Relaxed structures from a DFT study of the etch step CH2F2(g) → CH2F (on 1 N) + F (on 1 Si) (CH2F2 breaking its C-F bond) on bare β-Si3N4(0001)

They can include metastable forms, forms that only their symmetry keeps from distorting, and reference structures, such as a clean host or a free molecule. Many lattices were held, and may come from another functional. Learned potentials proposed many of the starting structures, and made any amorphous part.

A slab (1 C, 2 F, 20 H, 60 N and 45 Si atoms), relaxed in r2SCAN+rVV10 with the first 60 atoms held:
128
Lattice="13.1581 0 0 -6.5791 11.3953 0 0 0 22.5" pbc="T T F"
H 10.907 0.976 6
H 6.859 1.361 6
H 1.971 1.461 6
H 4.328 4.775 6
H 0.28 5.159 6
H 8.55 5.26 6
H -2.251 8.573 6
H 6.859 8.958 6
H 1.971 9.058 6
H 4.546 1.866 6.36
H -0.657 2.727 6.36
H 9.269 3.005 6.359
H -2.033 5.664 6.36
H 5.922 6.525 6.36
H 2.689 6.803 6.359
H 4.546 9.463 6.36
H -0.657 10.323 6.36
H -3.89 10.602 6.359
N 8.772 0 7.197
Si 10.487 0.212 7.197
Si 7.731 1.379 7.197
Si 1.52 2.207 7.197
N -0.203 2.392 7.197
N 4.609 2.426 7.197
N 8.752 2.779 7.197
N 2.193 3.798 7.197
Si 3.908 4.011 7.197
Si 1.152 5.177 7.197
Si 8.099 6.006 7.197
N -1.97 6.225 7.197
N 6.376 6.191 7.197
N 2.173 6.577 7.197
N -4.386 7.597 7.197
Si -2.672 7.809 7.197
Si 7.731 8.975 7.197
Si 1.52 9.804 7.197
N -0.203 9.989 7.197
N 4.609 10.023 7.197
N -4.406 10.375 7.197
N 4.386 0 8.649
N 10.985 1.02 8.649
N 1.97 1.372 8.649
N 6.783 1.406 8.649
Si 5.059 1.591 8.649
Si -1.152 2.42 8.649
Si 9.251 3.586 8.649
N -2.193 3.799 8.649
N 4.406 4.818 8.649
N 0.203 5.205 8.649
N 8.549 5.171 8.649
Si -1.52 5.389 8.649
Si 5.427 6.218 8.649
Si 2.672 7.384 8.649
N 4.386 7.597 8.649
N -2.173 8.617 8.649
N 1.97 8.969 8.649
N 6.782 9.003 8.649
Si 5.059 9.188 8.649
Si -1.152 10.017 8.649
Si -3.908 11.183 8.649
Si 10.503 0.188 10.073
Si 7.75 1.404 10.068
Si 1.486 2.195 10.103
N -0.234 2.356 10.111
N 4.656 2.417 10.112
N 8.734 2.822 10.111
N 2.196 3.79 10.117
Si 3.918 3.983 10.068
Si 1.169 5.196 10.071
Si 8.065 6.006 10.071
N -1.925 6.216 10.112
N 6.344 6.159 10.114
N 2.158 6.618 10.111
N -4.384 7.596 10.119
Si -2.653 7.779 10.071
Si 7.747 8.999 10.068
Si 1.489 9.804 10.072
N -0.235 9.953 10.116
N 4.655 10.014 10.114
N -4.416 10.412 10.11
N 2.193 11.393 10.114
N 10.893 1.04 11.539
N 6.822 1.326 11.544
N 4.324 4.824 11.54
N 0.235 5.123 11.536
N 8.594 5.236 11.542
N -2.252 8.619 11.548
N 6.815 8.922 11.54
N 2.017 9.038 11.548
N 4.39 0.001 11.604
N 2.007 1.422 11.581
Si 5.091 1.582 11.623
Si -1.163 2.417 11.641
Si 9.254 3.614 11.63
N 10.96 3.801 11.576
Si -1.491 5.37 11.632
Si 5.398 6.204 11.635
Si 2.663 7.405 11.638
N 4.381 7.597 11.591
Si 5.078 9.174 11.635
Si -1.172 9.998 11.638
Si -3.909 11.206 11.62
Si 7.97 1.472 12.784
Si 3.846 3.773 12.778
Si 1.383 5.24 12.778
Si 7.901 6.138 12.793
Si -2.708 7.551 12.784
Si -5.197 9.031 12.777
Si 1.333 9.965 12.791
Si 3.886 11.378 12.788
Si 1.342 2.254 12.938
N -0.26 2.356 13.031
N 4.655 2.406 13.029
N 8.76 2.838 13.042
N -1.931 6.178 13.043
N 6.322 6.178 13.043
N 2.172 6.611 13.033
N -0.249 9.989 13.049
N 4.652 9.995 13.04
N -4.354 10.369 13.023
N 2.186 3.787 13.244
N 8.781 0.005 13.256
N 8.772 7.572 13.26
H 3.854 0.884 14.269
F 1.831 1.377 14.423
C 3.111 0.793 15.062
H -3.832 11.214 15.369
F 3.344 1.61 16.066

A slab (1 C, 2 F, 20 H, 60 N and 45 Si atoms), relaxed in r2SCAN+rVV10 with the first 60 atoms held:
128
Lattice="13.1581 0 0 -6.5791 11.3953 0 0 0 22.5" pbc="T T F"
H 10.907 0.976 6
H 6.859 1.361 6
H 1.971 1.461 6
H 4.328 4.775 6
H 0.28 5.159 6
H 8.55 5.26 6
H -2.251 8.573 6
H 6.859 8.958 6
H 1.971 9.058 6
H 4.546 1.866 6.36
H -0.657 2.727 6.36
H 9.269 3.005 6.359
H -2.033 5.664 6.36
H 5.922 6.525 6.36
H 2.689 6.803 6.359
H 4.546 9.463 6.36
H -0.657 10.323 6.36
H -3.89 10.602 6.359
N 8.772 0 7.197
Si 10.487 0.212 7.197
Si 7.731 1.379 7.197
Si 1.52 2.207 7.197
N -0.203 2.392 7.197
N 4.609 2.426 7.197
N 8.752 2.779 7.197
N 2.193 3.798 7.197
Si 3.908 4.011 7.197
Si 1.152 5.177 7.197
Si 8.099 6.006 7.197
N -1.97 6.225 7.197
N 6.376 6.191 7.197
N 2.173 6.577 7.197
N -4.386 7.597 7.197
Si -2.672 7.809 7.197
Si 7.731 8.975 7.197
Si 1.52 9.804 7.197
N -0.203 9.989 7.197
N 4.609 10.023 7.197
N -4.406 10.375 7.197
N 4.386 0 8.649
N 10.985 1.02 8.649
N 1.97 1.372 8.649
N 6.783 1.406 8.649
Si 5.059 1.591 8.649
Si -1.152 2.42 8.649
Si 9.251 3.586 8.649
N -2.193 3.799 8.649
N 4.406 4.818 8.649
N 0.203 5.205 8.649
N 8.549 5.171 8.649
Si -1.52 5.389 8.649
Si 5.427 6.218 8.649
Si 2.672 7.384 8.649
N 4.386 7.597 8.649
N -2.173 8.617 8.649
N 1.97 8.969 8.649
N 6.782 9.003 8.649
Si 5.059 9.188 8.649
Si -1.152 10.017 8.649
Si -3.908 11.183 8.649
Si 10.512 0.193 10.076
Si 7.752 1.407 10.069
Si 1.488 2.184 10.127
N -0.232 2.361 10.104
N 4.665 2.417 10.112
N 8.733 2.823 10.113
N 2.196 3.783 10.107
Si 3.913 3.983 10.073
Si 1.168 5.18 10.07
Si 8.058 6.011 10.07
N -1.927 6.217 10.109
N 6.338 6.164 10.116
N 2.15 6.615 10.104
N -4.389 7.604 10.13
Si -2.659 7.771 10.066
Si 7.745 9.016 10.079
Si 1.503 9.81 10.058
N -0.223 9.953 10.113
N 4.643 10.011 10.113
N -4.399 10.413 10.114
N 2.196 11.393 10.123
N 10.898 1.062 11.527
N 4.306 4.823 11.544
N 0.236 5.12 11.531
N 8.587 5.239 11.535
N 1.977 9.019 11.537
N 4.411 0.003 11.623
N 6.832 1.308 11.553
N 1.999 1.415 11.594
Si 5.094 1.607 11.634
Si -1.135 2.437 11.642
Si 9.268 3.633 11.621
N -2.192 3.812 11.565
Si -1.48 5.374 11.631
Si 5.381 6.192 11.636
Si 2.651 7.371 11.637
N 4.364 7.593 11.59
N -2.222 8.602 11.55
N 6.798 8.945 11.553
Si 5.06 9.168 11.632
Si -1.207 9.998 11.552
Si -3.912 11.222 11.643
Si 10.508 0.053 12.814
Si 7.968 1.536 12.788
Si 3.836 3.753 12.795
Si 1.388 5.214 12.779
Si 7.884 6.12 12.796
Si -2.735 7.535 12.784
Si -5.203 9.02 12.792
Si 1.484 10.005 12.778
N -0.255 2.34 13.024
N 4.721 2.433 13.034
N 8.772 2.886 13.049
N -1.931 6.181 13.039
N 6.306 6.176 13.04
N 2.125 6.622 13.03
N -0.176 10.002 13.004
N 4.548 9.984 13.021
N -4.278 10.301 13.005
Si 1.365 2.162 13.075
N 2.185 3.782 13.233
N 8.797 0.069 13.278
N 8.755 7.548 13.257
H -1.825 10.467 14.245
C -0.742 10.623 14.199
H 6.024 0.313 14.26
F 1.958 1.389 14.322
F -0.139 10.041 15.297

A slab (1 C, 2 F, 20 H, 60 N and 45 Si atoms), relaxed in r2SCAN+rVV10 with the first 60 atoms held:
128
Lattice="13.1581 0 0 -6.5791 11.3953 0 0 0 22.5" pbc="T T F"
H 10.907 0.976 6
H 6.859 1.361 6
H 1.971 1.461 6
H 4.328 4.775 6
H 0.28 5.159 6
H 8.55 5.26 6
H -2.251 8.573 6
H 6.859 8.958 6
H 1.971 9.058 6
H 4.546 1.866 6.36
H -0.657 2.727 6.36
H 9.269 3.005 6.359
H -2.033 5.664 6.36
H 5.922 6.525 6.36
H 2.689 6.803 6.359
H 4.546 9.463 6.36
H -0.657 10.323 6.36
H -3.89 10.602 6.359
N 8.772 0 7.197
Si 10.487 0.212 7.197
Si 7.731 1.379 7.197
Si 1.52 2.207 7.197
N -0.203 2.392 7.197
N 4.609 2.426 7.197
N 8.752 2.779 7.197
N 2.193 3.798 7.197
Si 3.908 4.011 7.197
Si 1.152 5.177 7.197
Si 8.099 6.006 7.197
N -1.97 6.225 7.197
N 6.376 6.191 7.197
N 2.173 6.577 7.197
N -4.386 7.597 7.197
Si -2.672 7.809 7.197
Si 7.731 8.975 7.197
Si 1.52 9.804 7.197
N -0.203 9.989 7.197
N 4.609 10.023 7.197
N -4.406 10.375 7.197
N 4.386 0 8.649
N 10.985 1.02 8.649
N 1.97 1.372 8.649
N 6.783 1.406 8.649
Si 5.059 1.591 8.649
Si -1.152 2.42 8.649
Si 9.251 3.586 8.649
N -2.193 3.799 8.649
N 4.406 4.818 8.649
N 0.203 5.205 8.649
N 8.549 5.171 8.649
Si -1.52 5.389 8.649
Si 5.427 6.218 8.649
Si 2.672 7.384 8.649
N 4.386 7.597 8.649
N -2.173 8.617 8.649
N 1.97 8.969 8.649
N 6.782 9.003 8.649
Si 5.059 9.188 8.649
Si -1.152 10.017 8.649
Si -3.908 11.183 8.649
Si 10.504 0.188 10.073
Si 7.75 1.405 10.068
Si 1.486 2.196 10.103
N -0.234 2.355 10.112
N 4.656 2.416 10.112
N 8.735 2.822 10.111
N 2.196 3.79 10.117
Si 3.918 3.983 10.068
Si 1.169 5.196 10.07
Si 8.065 6.005 10.071
N -1.925 6.216 10.113
N 6.344 6.159 10.114
N 2.158 6.618 10.111
N -4.384 7.596 10.12
Si -2.653 7.779 10.071
Si 7.747 8.999 10.068
Si 1.489 9.804 10.072
N -0.235 9.953 10.116
N 4.655 10.014 10.114
N -4.416 10.412 10.109
N 2.193 11.394 10.114
N 10.893 1.04 11.539
N 6.821 1.326 11.544
N 4.324 4.824 11.54
N 0.236 5.122 11.536
N 8.595 5.236 11.542
N -2.253 8.62 11.548
N 6.815 8.921 11.54
N 2.017 9.038 11.548
N 4.389 0 11.604
N 2.008 1.422 11.58
Si 5.091 1.582 11.623
Si -1.161 2.417 11.642
Si 9.255 3.614 11.631
N 10.961 3.801 11.577
Si -1.491 5.369 11.632
Si 5.398 6.203 11.635
Si 2.663 7.405 11.638
N 4.381 7.597 11.591
Si 5.078 9.174 11.635
Si -1.172 9.998 11.638
Si -3.91 11.205 11.619
Si 7.97 1.472 12.783
Si 3.846 3.772 12.779
Si 1.384 5.24 12.777
Si 7.901 6.138 12.792
Si -2.708 7.55 12.784
Si -5.196 9.03 12.776
Si 1.333 9.965 12.791
Si 3.886 11.378 12.788
Si 1.345 2.252 12.939
N -0.257 2.353 13.031
N 4.655 2.405 13.029
N 8.76 2.838 13.042
N -1.931 6.179 13.043
N 6.322 6.178 13.043
N 2.172 6.612 13.033
N -0.25 9.989 13.05
N 4.652 9.995 13.04
N -4.355 10.369 13.023
N 2.187 3.788 13.245
N 8.781 0.005 13.255
N 8.772 7.572 13.26
H 3.847 0.803 14.231
F 1.846 1.377 14.419
C 3.127 0.776 15.046
H -3.841 11.226 15.408
F 3.419 1.626 16.006

A slab (1 C, 2 F, 20 H, 60 N and 45 Si atoms), relaxed in r2SCAN+rVV10 with the first 60 atoms held:
128
Lattice="13.1581 0 0 -6.5791 11.3953 0 0 0 22.5" pbc="T T F"
H 10.907 0.976 6
H 6.859 1.361 6
H 1.971 1.461 6
H 4.328 4.775 6
H 0.28 5.159 6
H 8.55 5.26 6
H -2.251 8.573 6
H 6.859 8.958 6
H 1.971 9.058 6
H 4.546 1.866 6.36
H -0.657 2.727 6.36
H 9.269 3.005 6.359
H -2.033 5.664 6.36
H 5.922 6.525 6.36
H 2.689 6.803 6.359
H 4.546 9.463 6.36
H -0.657 10.323 6.36
H -3.89 10.602 6.359
N 8.772 0 7.197
Si 10.487 0.212 7.197
Si 7.731 1.379 7.197
Si 1.52 2.207 7.197
N -0.203 2.392 7.197
N 4.609 2.426 7.197
N 8.752 2.779 7.197
N 2.193 3.798 7.197
Si 3.908 4.011 7.197
Si 1.152 5.177 7.197
Si 8.099 6.006 7.197
N -1.97 6.225 7.197
N 6.376 6.191 7.197
N 2.173 6.577 7.197
N -4.386 7.597 7.197
Si -2.672 7.809 7.197
Si 7.731 8.975 7.197
Si 1.52 9.804 7.197
N -0.203 9.989 7.197
N 4.609 10.023 7.197
N -4.406 10.375 7.197
N 4.386 0 8.649
N 10.985 1.02 8.649
N 1.97 1.372 8.649
N 6.783 1.406 8.649
Si 5.059 1.591 8.649
Si -1.152 2.42 8.649
Si 9.251 3.586 8.649
N -2.193 3.799 8.649
N 4.406 4.818 8.649
N 0.203 5.205 8.649
N 8.549 5.171 8.649
Si -1.52 5.389 8.649
Si 5.427 6.218 8.649
Si 2.672 7.384 8.649
N 4.386 7.597 8.649
N -2.173 8.617 8.649
N 1.97 8.969 8.649
N 6.782 9.003 8.649
Si 5.059 9.188 8.649
Si -1.152 10.017 8.649
Si -3.908 11.183 8.649
N 8.771 -0.001 10.116
Si 10.504 0.189 10.074
Si 7.748 1.406 10.07
Si 1.486 2.196 10.102
N -0.234 2.356 10.112
N 4.656 2.416 10.114
N 8.735 2.822 10.112
N 2.196 3.791 10.117
Si 3.918 3.982 10.067
Si 1.169 5.196 10.07
Si 8.066 6.005 10.071
N -1.925 6.215 10.113
N 6.345 6.159 10.114
N 2.157 6.619 10.111
N -4.384 7.596 10.12
Si -2.653 7.778 10.071
Si 7.747 8.998 10.069
Si 1.489 9.805 10.072
N -0.235 9.953 10.116
N 4.654 10.014 10.114
N -4.417 10.411 10.107
N 10.895 1.039 11.541
N 6.819 1.329 11.547
N 4.324 4.826 11.536
N 0.235 5.123 11.536
N 8.596 5.235 11.542
N -2.251 8.618 11.548
N 6.814 8.921 11.542
N 2.016 9.038 11.548
N 4.389 -0.001 11.605
N 2.011 1.423 11.575
Si 5.086 1.582 11.63
Si -1.158 2.415 11.644
Si 9.256 3.613 11.632
N -2.195 3.799 11.58
Si -1.491 5.37 11.633
Si 5.399 6.204 11.633
Si 2.663 7.406 11.638
N 4.381 7.597 11.59
Si 5.078 9.174 11.635
Si -1.172 9.997 11.637
Si -3.91 11.204 11.613
Si 7.971 1.472 12.784
Si 3.845 3.776 12.772
Si 1.382 5.243 12.778
Si 7.901 6.138 12.792
Si -2.709 7.552 12.786
Si -5.199 9.031 12.781
Si 1.333 9.965 12.791
Si 3.886 11.377 12.79
Si 1.353 2.251 12.936
N -0.249 2.349 13.032
N 4.64 2.403 13.037
N 8.761 2.838 13.043
N -1.931 6.179 13.043
N 6.322 6.174 13.042
N 2.172 6.614 13.034
N -0.249 9.991 13.049
N 4.649 9.993 13.041
N -4.351 10.367 13.014
N 2.187 3.792 13.246
N 8.781 0.005 13.257
N 8.771 7.572 13.26
H 3.668 0.298 14.259
F 1.89 1.383 14.408
C 3.195 0.861 15.057
H 3.657 1.779 15.406
F 2.737 0.109 16.029

A slab (1 C, 2 F, 20 H, 60 N and 45 Si atoms), relaxed in r2SCAN+rVV10 with the first 60 atoms held:
128
Lattice="13.1581 0 0 -6.5791 11.3953 0 0 0 22.5" pbc="T T F"
H 10.907 0.976 6
H 6.859 1.361 6
H 1.971 1.461 6
H 4.328 4.775 6
H 0.28 5.159 6
H 8.55 5.26 6
H -2.251 8.573 6
H 6.859 8.958 6
H 1.971 9.058 6
H 4.546 1.866 6.36
H -0.657 2.727 6.36
H 9.269 3.005 6.359
H -2.033 5.664 6.36
H 5.922 6.525 6.36
H 2.689 6.803 6.359
H 4.546 9.463 6.36
H -0.657 10.323 6.36
H -3.89 10.602 6.359
N 8.772 0 7.197
Si 10.487 0.212 7.197
Si 7.731 1.379 7.197
Si 1.52 2.207 7.197
N -0.203 2.392 7.197
N 4.609 2.426 7.197
N 8.752 2.779 7.197
N 2.193 3.798 7.197
Si 3.908 4.011 7.197
Si 1.152 5.177 7.197
Si 8.099 6.006 7.197
N -1.97 6.225 7.197
N 6.376 6.191 7.197
N 2.173 6.577 7.197
N -4.386 7.597 7.197
Si -2.672 7.809 7.197
Si 7.731 8.975 7.197
Si 1.52 9.804 7.197
N -0.203 9.989 7.197
N 4.609 10.023 7.197
N -4.406 10.375 7.197
N 4.386 0 8.649
N 10.985 1.02 8.649
N 1.97 1.372 8.649
N 6.783 1.406 8.649
Si 5.059 1.591 8.649
Si -1.152 2.42 8.649
Si 9.251 3.586 8.649
N -2.193 3.799 8.649
N 4.406 4.818 8.649
N 0.203 5.205 8.649
N 8.549 5.171 8.649
Si -1.52 5.389 8.649
Si 5.427 6.218 8.649
Si 2.672 7.384 8.649
N 4.386 7.597 8.649
N -2.173 8.617 8.649
N 1.97 8.969 8.649
N 6.782 9.003 8.649
Si 5.059 9.188 8.649
Si -1.152 10.017 8.649
Si -3.908 11.183 8.649
N 8.77 0 10.112
Si 10.501 0.188 10.069
Si 7.746 1.406 10.071
Si 1.489 2.199 10.096
N -0.233 2.356 10.113
N 4.658 2.415 10.115
N 8.735 2.822 10.112
N 2.197 3.793 10.113
Si 3.923 3.981 10.071
Si 1.172 5.196 10.068
Si 8.065 6.004 10.072
N -1.924 6.214 10.114
N 6.344 6.157 10.115
N 2.158 6.621 10.113
N -4.384 7.594 10.116
Si -2.653 7.778 10.071
Si 7.75 9 10.064
Si 1.487 9.806 10.071
N -0.236 9.949 10.116
N 4.657 10.017 10.116
N -4.419 10.415 10.112
N 10.886 1.041 11.535
N 6.817 1.322 11.547
N 4.319 4.832 11.541
N 0.239 5.12 11.536
N 8.598 5.232 11.542
N -2.258 8.618 11.55
N 6.818 8.904 11.534
N 2.029 9.046 11.545
N 2.013 1.433 11.571
Si 5.08 1.578 11.638
Si -1.163 2.411 11.64
Si 9.256 3.609 11.632
N -2.193 3.798 11.584
Si -1.488 5.369 11.632
Si 5.399 6.205 11.636
Si 2.667 7.413 11.636
N 4.384 7.604 11.598
Si 5.089 9.178 11.636
Si -1.177 9.998 11.638
Si -3.911 11.21 11.631
N -2.194 11.39 11.594
Si 7.962 1.467 12.787
Si 3.854 3.771 12.782
Si 1.388 5.26 12.773
Si 7.905 6.135 12.792
Si -2.697 7.548 12.79
Si -5.184 9.018 12.761
Si 1.326 9.956 12.788
Si 3.873 11.373 12.774
Si 1.355 2.282 12.91
N -0.254 2.319 13.034
N 4.645 2.402 13.037
N 8.766 2.826 13.042
N -1.917 6.177 13.047
N 6.326 6.179 13.043
N 2.166 6.635 13.036
N -0.252 9.971 13.044
N 4.691 10.02 13.046
N -4.395 10.384 13.024
N 2.185 3.806 13.239
N 8.782 7.566 13.257
N 2.198 11.392 13.254
H 0.382 0.011 14.403
F 1.897 1.42 14.4
C 0.839 0.635 15.167
H 0.237 1.423 15.612
F -5.039 11.355 16.047
